Relaxed structures from a DFT study of Rh on Si's site at the Lomer edge dislocation in Si (Fd-3m)

They can include metastable forms and reference structures, such as a clean host or a free molecule. Learned potentials proposed many of the starting structures, and made any amorphous part.

The defect in the dipole's cell (RhSi559, charge -1), relaxed in r2SCAN:
560
Lattice="19.118 -19.3038 -1.9265 19.1181 19.3038 1.9234 0 0 15.3992" pbc="T T T"
Si 19.196 -17.247 -0.001
Si 21.213 -15.865 -0.002
Si 17.387 -15.839 -0.002
Si 15.894 -11.674 -0.001
Si 19.627 -11.735 -0.002
Si 23.467 -11.73 -0.002
Si 12.127 -11.552 -0.001
Si 25.448 -10.367 -0.002
Si 14.051 -10.286 -0.001
Si 17.783 -10.312 -0.001
Si 21.55 -10.34 -0.002
Si 8.273 -6.476 0
Si 12.118 -6.468 -0.001
Si 15.837 -6.291 -0.001
Si 19.54 -6.18 -0.002
Si 23.405 -6.161 -0.002
Si 27.364 -6.048 -0.002
Si 31.278 -6.035 -0.002
Si 10.193 -5.239 0
Si 6.49 -5.026 0
Si 13.901 -5.016 -0.001
Si 17.59 -4.793 -0.001
Si 21.405 -4.793 -0.002
Si 25.315 -4.756 -0.002
Si 33.34 -4.74 -0.002
Si 29.321 -4.573 -0.002
Si 9.003 -1.245 -0.001
Si 11.384 -1.242 0
Si 5.409 -0.767 0
Si 22.771 -0.791 -0.004
Si 1.539 -0.71 0
Si 14.979 -0.743 -0.001
Si 35.904 -0.665 -0.003
Si 26.697 -0.562 -0.002
Si 18.947 -0.509 -0.001
Si 31.964 -0.543 -0.002
Si 20.191 2.035 1.754
Si 18.848 -18.592 1.924
Si 17.576 -14.482 1.923
Si 21.392 -14.493 1.923
Si 19.528 -13.103 1.923
Si 23.393 -13.133 1.923
Si 15.824 -12.987 1.925
Si 10.194 -9.012 1.924
Si 14.055 -8.999 1.923
Si 17.786 -8.974 1.923
Si 21.552 -8.948 1.923
Si 25.45 -8.933 1.923
Si 29.315 -8.93 1.925
Si 8.259 -7.751 1.926
Si 12.125 -7.744 1.924
Si 15.898 -7.609 1.922
Si 19.63 -7.551 1.921
Si 23.473 -7.565 1.922
Si 27.383 -7.489 1.926
Si 10.196 -3.993 1.925
Si 6.584 -3.724 1.925
Si 13.816 -3.711 1.922
Si 17.428 -3.402 1.899
Si 21.245 -3.414 1.92
Si 25.212 -3.384 1.943
Si 33.467 -3.341 1.923
Si 29.324 -3.113 1.927
Si 8.506 -2.479 1.924
Si 11.885 -2.477 1.924
Si 4.986 -2.101 1.925
Si 15.41 -2.083 1.916
Si 23.144 -2.071 1.916
Si 19.25 -1.98 1.884
Si 35.572 -2.02 1.922
Si 27.083 -1.908 1.924
Si 31.573 -1.895 1.923
Si 7.934 1.896 1.924
Si 12.435 1.9 1.925
Si 3.934 2.022 1.925
Si 16.422 2.047 1.919
Si 24.086 2.062 1.892
Si 34.519 2.103 1.922
Si 27.617 2.472 1.915
Si 31.002 2.485 1.925
Si 10.185 3.111 1.925
Si 6.039 3.343 1.924
Si 14.322 3.352 1.928
Si 22.066 3.39 1.875
Si 18.252 3.474 1.928
Si 25.678 3.696 1.915
Si 32.923 3.728 1.924
Si 29.304 3.99 1.921
Si 8.255 7.484 1.925
Si 12.126 7.485 1.925
Si 16.025 7.579 1.928
Si 19.874 7.558 1.922
Si 23.608 7.614 1.923
Si 27.377 7.742 1.922
Si 10.193 8.926 1.925
Si 14.051 8.941 1.927
Si 17.952 8.955 1.925
Si 21.72 8.978 1.924
Si 25.451 9.003 1.925
Si 29.309 9.01 1.923
Si 23.681 12.99 1.924
Si 16.112 13.136 1.925
Si 19.976 13.106 1.924
Si 18.114 14.496 1.924
Si 21.928 14.484 1.924
Si 19.196 -17.247 3.848
Si 21.213 -15.865 3.848
Si 17.387 -15.839 3.848
Si 15.893 -11.673 3.849
Si 19.626 -11.735 3.848
Si 23.466 -11.73 3.848
Si 12.126 -11.552 3.848
Si 25.448 -10.367 3.848
Si 14.05 -10.286 3.848
Si 17.782 -10.311 3.848
Si 21.55 -10.34 3.848
Si 12.119 -6.468 3.848
Si 15.843 -6.283 3.839
Si 19.536 -6.18 3.844
Si 23.403 -6.163 3.848
Si 10.193 -5.241 3.85
Si 13.902 -5.015 3.846
Si 17.597 -4.778 3.829
Si 21.401 -4.795 3.84
Si 33.34 -4.74 3.848
Si 9.003 -1.245 3.849
Si 11.385 -1.244 3.849
Si 5.409 -0.766 3.85
Si 14.979 -0.756 3.845
Si 1.539 -0.709 3.85
Si 18.853 -0.697 3.839
Si 22.721 -0.68 3.805
Si 35.902 -0.665 3.847
Si 26.665 -0.548 3.841
Si 31.96 -0.541 3.847
Si 7.544 0.544 3.849
Si 12.839 0.548 3.847
Si 3.602 0.668 3.85
Si 16.783 0.682 3.837
Si 20.652 0.73 3.752
Si 24.522 0.759 3.835
Si 34.095 0.769 3.847
Si 28.118 1.245 3.845
Si 30.501 1.247 3.847
Si 10.188 4.573 3.85
Si 6.166 4.742 3.849
Si 21.901 4.771 3.818
Si 25.598 5.007 3.837
Si 33.015 5.029 3.849
Si 29.308 5.238 3.845
Si 8.228 6.036 3.85
Si 19.968 6.184 3.844
Si 23.657 6.276 3.831
Si 27.38 6.463 3.845
Si 31.229 6.475 3.846
Si 21.722 10.314 3.848
Si 25.454 10.287 3.849
Si 19.879 11.738 3.85
Si 23.612 11.676 3.849
Si 22.118 15.841 3.849
Si 18.293 15.867 3.849
Si 20.31 17.25 3.849
Si 8.272 -6.478 3.852
Si 27.367 -6.052 3.859
Si 31.278 -6.035 3.85
Si 6.49 -5.027 3.85
Si 25.317 -4.764 3.862
Si 29.32 -4.575 3.85
Si 14.206 4.747 3.852
Si 18.086 4.823 3.856
Si 12.149 6.039 3.852
Si 16.093 6.18 3.856
Si 17.954 10.345 3.85
Si 14.055 10.373 3.852
Si 16.038 11.734 3.85
Si 12.132 11.823 3.851
Si 20.305 2.042 5.738
Si 18.847 -18.592 5.773
Si 17.577 -14.482 5.773
Si 21.392 -14.493 5.773
Si 19.528 -13.103 5.773
Si 23.393 -13.134 5.772
Si 15.824 -12.987 5.774
Si 10.192 -9.014 5.774
Si 14.056 -8.996 5.77
Si 17.784 -8.973 5.772
Si 21.55 -8.948 5.772
Si 25.449 -8.933 5.774
Si 29.315 -8.931 5.778
Si 8.253 -7.76 5.774
Si 12.124 -7.745 5.773
Si 15.901 -7.602 5.766
Si 23.47 -7.565 5.772
Si 19.628 -7.549 5.771
Si 27.383 -7.492 5.78
Si 10.194 -3.993 5.774
Si 6.583 -3.724 5.774
Si 13.809 -3.716 5.773
Si 17.396 -3.445 5.769
Si 21.218 -3.43 5.768
Si 25.162 -3.341 5.768
Si 33.462 -3.34 5.773
Si 29.311 -3.109 5.772
Si 8.505 -2.478 5.774
Si 11.882 -2.478 5.774
Si 4.986 -2.1 5.775
Si 15.404 -2.09 5.77
Si 19.205 -2.037 5.767
Si 23.052 -2.008 5.756
Si 35.569 -2.019 5.772
Si 27.056 -1.892 5.77
Si 31.567 -1.892 5.772
Si 7.937 1.895 5.774
Si 12.447 1.895 5.774
Si 3.935 2.022 5.775
Si 16.45 2.023 5.77
Si 24.099 2.089 5.765
Si 34.518 2.103 5.772
Si 27.621 2.479 5.771
Si 30.999 2.48 5.772
Si 10.192 3.11 5.774
Si 6.041 3.343 5.774
Si 14.342 3.344 5.774
Si 18.291 3.438 5.767
Si 22.11 3.45 5.765
Si 25.693 3.716 5.77
Si 32.92 3.726 5.772
Si 29.31 3.995 5.772
Si 8.255 7.484 5.775
Si 12.127 7.485 5.777
Si 16.028 7.575 5.78
Si 19.877 7.553 5.771
Si 23.6 7.596 5.762
Si 27.375 7.739 5.77
Si 10.194 8.926 5.777
Si 14.052 8.94 5.778
Si 17.954 8.951 5.774
Si 21.721 8.974 5.772
Si 25.444 8.991 5.768
Si 29.306 9.009 5.771
Si 23.681 12.989 5.774
Si 16.113 13.136 5.775
Si 19.977 13.105 5.775
Si 18.114 14.496 5.774
Si 21.929 14.484 5.774
Si 19.196 -17.247 7.698
Si 21.213 -15.865 7.698
Si 17.387 -15.839 7.698
Si 15.893 -11.672 7.698
Si 19.625 -11.734 7.698
Si 23.465 -11.73 7.697
Si 12.129 -11.548 7.7
Si 25.447 -10.369 7.697
Si 14.054 -10.279 7.699
Si 17.782 -10.309 7.698
Si 21.548 -10.34 7.697
Si 8.271 -6.479 7.697
Si 12.116 -6.469 7.698
Si 15.832 -6.298 7.698
Si 19.532 -6.184 7.698
Si 23.397 -6.161 7.697
Si 27.35 -6.034 7.697
Si 31.273 -6.032 7.697
Si 10.191 -5.241 7.698
Si 6.489 -5.027 7.699
Si 13.899 -5.018 7.699
Si 17.583 -4.801 7.698
Si 21.397 -4.796 7.698
Si 25.287 -4.733 7.697
Si 33.337 -4.739 7.697
Si 29.312 -4.569 7.697
Si 9.003 -1.245 7.699
Si 11.385 -1.245 7.699
Si 5.409 -0.767 7.7
Si 14.979 -0.761 7.699
Si 1.538 -0.709 7.7
Si 18.85 -0.705 7.699
Si 22.718 -0.671 7.698
Si 35.902 -0.665 7.697
Si 26.661 -0.544 7.698
Si 31.959 -0.541 7.697
Si 7.544 0.544 7.699
Si 12.841 0.545 7.699
Si 3.602 0.668 7.7
Si 16.785 0.674 7.699
Si 20.655 0.715 7.699
Si 24.524 0.765 7.698
Si 34.094 0.769 7.697
Si 28.117 1.247 7.697
Si 30.5 1.247 7.698
Si 10.192 4.572 7.699
Si 6.167 4.741 7.699
Si 14.217 4.739 7.699
Si 18.112 4.8 7.699
Si 21.919 4.801 7.699
Si 25.603 5.015 7.698
Si 33.014 5.028 7.697
Si 29.312 5.241 7.698
Si 8.23 6.035 7.699
Si 12.156 6.034 7.699
Si 16.109 6.165 7.699
Si 19.973 6.189 7.699
Si 23.671 6.297 7.699
Si 27.385 6.467 7.698
Si 31.232 6.479 7.698
Si 17.956 10.342 7.699
Si 21.724 10.309 7.699
Si 25.447 10.274 7.698
Si 14.054 10.375 7.7
Si 16.039 11.732 7.699
Si 19.88 11.735 7.699
Si 23.612 11.673 7.698
Si 12.131 11.823 7.701
Si 22.117 15.842 7.699
Si 18.291 15.868 7.699
Si 20.308 17.25 7.698
Si 18.848 -18.592 9.623
Si 17.576 -14.482 9.623
Si 21.391 -14.493 9.622
Si 19.528 -13.103 9.623
Si 23.392 -13.134 9.622
Si 15.824 -12.986 9.622
Si 10.195 -9.012 9.624
Si 14.058 -8.995 9.627
Si 17.785 -8.973 9.624
Si 21.55 -8.948 9.622
Si 25.449 -8.933 9.621
Si 29.316 -8.933 9.617
Si 8.26 -7.751 9.624
Si 12.126 -7.743 9.625
Si 15.902 -7.602 9.631
Si 23.47 -7.565 9.622
Si 19.628 -7.55 9.625
Si 27.384 -7.493 9.614
Si 10.193 -3.995 9.623
Si 6.583 -3.724 9.624
Si 13.809 -3.716 9.625
Si 17.396 -3.445 9.628
Si 21.218 -3.43 9.627
Si 25.163 -3.341 9.626
Si 33.463 -3.34 9.622
Si 29.312 -3.11 9.622
Si 8.504 -2.479 9.624
Si 11.882 -2.479 9.624
Si 4.986 -2.101 9.624
Si 15.403 -2.09 9.627
Si 19.205 -2.037 9.63
Si 23.052 -2.008 9.639
Si 35.569 -2.02 9.622
Si 27.057 -1.893 9.624
Si 31.567 -1.893 9.622
Si 7.937 1.895 9.624
Si 12.448 1.895 9.624
Si 3.935 2.022 9.624
Si 16.45 2.023 9.627
Si 24.099 2.088 9.632
Si 34.518 2.103 9.622
Si 27.621 2.479 9.624
Si 30.999 2.48 9.623
Si 10.192 3.11 9.624
Si 6.041 3.343 9.624
Si 14.342 3.344 9.625
Si 18.291 3.438 9.632
Si 22.11 3.45 9.633
Si 25.693 3.715 9.626
Si 32.921 3.726 9.622
Si 29.309 3.994 9.623
Si 8.255 7.483 9.623
Si 12.13 7.481 9.622
Si 16.03 7.574 9.62
Si 19.877 7.553 9.627
Si 23.6 7.596 9.635
Si 27.376 7.74 9.625
Si 10.197 8.92 9.623
Si 14.054 8.937 9.62
Si 17.955 8.951 9.625
Si 21.722 8.974 9.626
Si 25.444 8.992 9.629
Si 29.308 9.01 9.623
Si 23.68 12.989 9.622
Si 16.111 13.137 9.623
Si 19.976 13.105 9.623
Si 18.113 14.496 9.623
Si 21.928 14.484 9.623
Si 20.306 2.042 9.66
Si 19.196 -17.247 11.548
Si 21.212 -15.865 11.547
Si 17.387 -15.839 11.548
Si 15.894 -11.674 11.548
Si 19.626 -11.735 11.548
Si 23.466 -11.73 11.547
Si 12.127 -11.551 11.549
Si 25.448 -10.368 11.546
Si 10.191 -10.293 11.549
Si 14.051 -10.285 11.549
Si 17.783 -10.311 11.549
Si 21.55 -10.34 11.547
Si 8.273 -6.476 11.549
Si 12.12 -6.467 11.55
Si 23.403 -6.163 11.546
Si 27.367 -6.053 11.535
Si 31.279 -6.037 11.544
Si 10.194 -5.239 11.55
Si 6.49 -5.026 11.549
Si 25.317 -4.765 11.532
Si 33.34 -4.74 11.547
Si 29.321 -4.577 11.544
Si 9.003 -1.245 11.549
Si 11.385 -1.245 11.549
Si 5.409 -0.767 11.549
Si 1.539 -0.71 11.549
Si 35.902 -0.665 11.546
Si 31.961 -0.542 11.548
Si 7.544 0.543 11.549
Si 3.602 0.667 11.549
Si 34.095 0.769 11.546
Si 28.119 1.245 11.55
Si 30.501 1.247 11.549
Si 10.188 4.572 11.549
Si 6.165 4.742 11.549
Si 14.207 4.745 11.547
Si 18.088 4.82 11.545
Si 33.015 5.03 11.545
Si 29.309 5.24 11.549
Si 8.228 6.035 11.548
Si 12.15 6.037 11.547
Si 16.095 6.178 11.544
Si 31.23 6.477 11.547
Si 17.954 10.345 11.548
Si 21.723 10.314 11.548
Si 25.455 10.287 11.547
Si 14.056 10.372 11.545
Si 16.038 11.734 11.548
Si 19.879 11.738 11.548
Si 23.612 11.676 11.548
Si 12.132 11.821 11.546
Si 22.117 15.841 11.548
Si 18.291 15.867 11.548
Si 20.308 17.249 11.548
Si 15.844 -6.282 11.559
Si 19.536 -6.181 11.551
Si 13.902 -5.015 11.552
Si 17.598 -4.778 11.568
Si 21.402 -4.796 11.556
Si 14.98 -0.756 11.552
Si 18.854 -0.698 11.558
Si 22.722 -0.681 11.591
Si 26.666 -0.549 11.554
Si 12.839 0.547 11.551
Si 16.784 0.682 11.56
Si 20.653 0.729 11.645
Si 24.523 0.759 11.561
Si 21.901 4.771 11.58
Si 25.599 5.007 11.558
Si 19.969 6.184 11.554
Si 23.658 6.276 11.566
Si 27.38 6.464 11.551
Si 18.849 -18.592 13.473
Si 17.577 -14.482 13.473
Si 21.391 -14.494 13.472
Si 19.529 -13.103 13.472
Si 23.392 -13.133 13.472
Si 15.824 -12.988 13.473
Si 10.194 -9.012 13.474
Si 14.055 -8.999 13.474
Si 17.786 -8.974 13.474
Si 21.552 -8.948 13.472
Si 25.45 -8.933 13.472
Si 29.315 -8.931 13.471
Si 8.258 -7.751 13.474
Si 12.125 -7.744 13.474
Si 15.898 -7.609 13.476
Si 19.63 -7.551 13.475
Si 23.473 -7.565 13.472
Si 27.384 -7.489 13.469
Si 10.197 -3.992 13.474
Si 6.584 -3.724 13.474
Si 13.816 -3.711 13.476
Si 17.428 -3.402 13.498
Si 21.246 -3.414 13.476
Si 25.214 -3.385 13.451
Si 33.467 -3.341 13.472
Si 29.324 -3.114 13.467
Si 8.506 -2.479 13.474
Si 11.886 -2.477 13.475
Si 4.986 -2.101 13.474
Si 15.411 -2.083 13.481
Si 23.146 -2.074 13.478
Si 19.25 -1.98 13.513
Si 35.571 -2.02 13.472
Si 27.083 -1.908 13.471
Si 31.573 -1.895 13.472
Si 7.934 1.895 13.474
Si 12.435 1.899 13.474
Si 3.934 2.022 13.474
Si 16.422 2.046 13.478
Si 24.088 2.063 13.504
Si 34.519 2.103 13.471
Si 27.618 2.473 13.479
Si 31.002 2.485 13.47
Si 10.185 3.11 13.474
Si 6.039 3.343 13.474
Si 14.322 3.351 13.471
Si 22.068 3.39 13.522
Si 18.255 3.47 13.473
Si 25.679 3.697 13.48
Si 32.924 3.728 13.47
Si 29.305 3.991 13.473
Si 8.254 7.484 13.473
Si 12.126 7.484 13.472
Si 16.026 7.579 13.47
Si 19.874 7.558 13.475
Si 23.608 7.614 13.474
Si 27.377 7.742 13.473
Si 10.193 8.926 13.471
Si 14.051 8.941 13.471
Si 17.952 8.955 13.473
Si 21.72 8.978 13.473
Si 25.451 9.003 13.471
Si 23.681 12.99 13.473
Si 16.112 13.136 13.473
Si 19.976 13.106 13.473
Si 18.114 14.496 13.473
Si 21.928 14.484 13.473
Si 20.197 2.029 13.646
Si 7.543 0.543 15.399
Si 12.836 0.551 15.399
Si 3.602 0.667 15.399
Si 16.78 0.699 15.398
Rh 20.825 0.694 15.404
Si 24.537 0.688 15.397
Si 34.097 0.768 15.396
Si 28.138 1.234 15.396
Si 30.514 1.253 15.397
Si 10.186 4.573 15.399
Si 6.165 4.742 15.398
Si 14.204 4.748 15.399
Si 18.075 4.832 15.399
Si 21.922 4.813 15.398
Si 25.602 5.012 15.397
Si 33.015 5.028 15.397
Si 29.31 5.239 15.397
Si 8.227 6.037 15.398
Si 12.147 6.039 15.399
Si 16.088 6.187 15.399
Si 19.965 6.189 15.398
Si 23.674 6.302 15.398
Si 27.384 6.465 15.397
Si 31.231 6.476 15.397
Si 17.954 10.345 15.399
Si 21.722 10.315 15.398
Si 25.453 10.287 15.398
Si 14.055 10.372 15.398
Si 16.038 11.734 15.399
Si 19.878 11.738 15.398
Si 23.611 11.677 15.398
Si 12.132 11.822 15.398
Si 22.118 15.841 15.398
Si 18.293 15.867 15.398
Si 20.31 17.25 15.398
